Relaxed structures from a DFT study of the aqueous cleavage of the In-O bond of In(OH)2(H2O)-OSn(OH)3 (a cluster model of an oxide of In, Ga, Zn or Sn, such as IGZO or ITO) by water; 3 further explicit waters, hydrolysis

They can include metastable forms and fragments. Learned potentials proposed many of the starting structures.

The reactants' complex (15 H, 1 In, 11 O and 1 Sn atoms, singlet), relaxed in B3LYP-D4 in a continuum of water:
28
pbc="F F F"
O -1.054 1.439 2.062
Sn 0.417 0.051 2.091
O 0.081 -1.682 3.046
O 1.528 0.947 3.547
O -0.522 -0.82 0.438
In -1.146 -0.037 -1.525
O -1.406 0.905 -3.375
O -2.803 -1.312 -1.376
O 0.765 1.223 -1.402
O 0.29 -1.611 -2.351
O -2.105 1.669 -0.332
O 2.482 -1.783 -0.855
O 1.95 0.318 0.785
H -0.846 2.202 2.625
H 0.479 -1.661 3.931
H 1.045 0.974 4.388
H -2.284 0.681 -3.717
H 2.351 -1.058 -0.193
H 0.565 2.168 -1.311
H 2.699 0.792 1.181
H 1.129 -1.702 -1.807
H 0.58 -1.4 -3.253
H -1.719 1.683 0.596
H -1.917 2.54 -0.718
H -1.112 -1.546 0.693
H 2.5 -2.602 -0.337
H -3.254 -1.355 -2.233
H 1.307 0.978 -0.598

The products' complex (15 H, 1 In, 11 O and 1 Sn atoms, singlet), relaxed in B3LYP-D4 in a continuum of water:
28
pbc="F F F"
O -0.415 -0.396 2.821
Sn 1.224 -0.01 1.662
O 2.501 0.395 0.084
O 2.575 -0.118 3.138
O 0.874 -1.809 0.765
In -0.926 0.059 -1.905
O -1.32 0.725 -3.804
O -1.495 1.502 -0.325
O -2.397 -1.22 -1.156
O 0.483 -1.667 -1.777
O 1.022 1.165 -1.913
O -2.753 -0.227 1.321
O 0.506 1.878 1.348
H -0.549 0.306 3.478
H 3.024 -0.382 -0.169
H 3.464 0.087 2.804
H -2.18 0.387 -4.094
H -2.091 1.019 0.315
H -1.936 -0.365 1.86
H -2.172 -2.137 -1.37
H 0.683 -1.791 -0.785
H 1.339 -1.501 -2.206
H 0.913 2.126 -1.834
H 1.635 0.881 -1.15
H 0.16 -2.296 1.209
H -2.642 -0.791 0.511
H -0.708 1.753 0.253
H 1.182 2.428 0.918
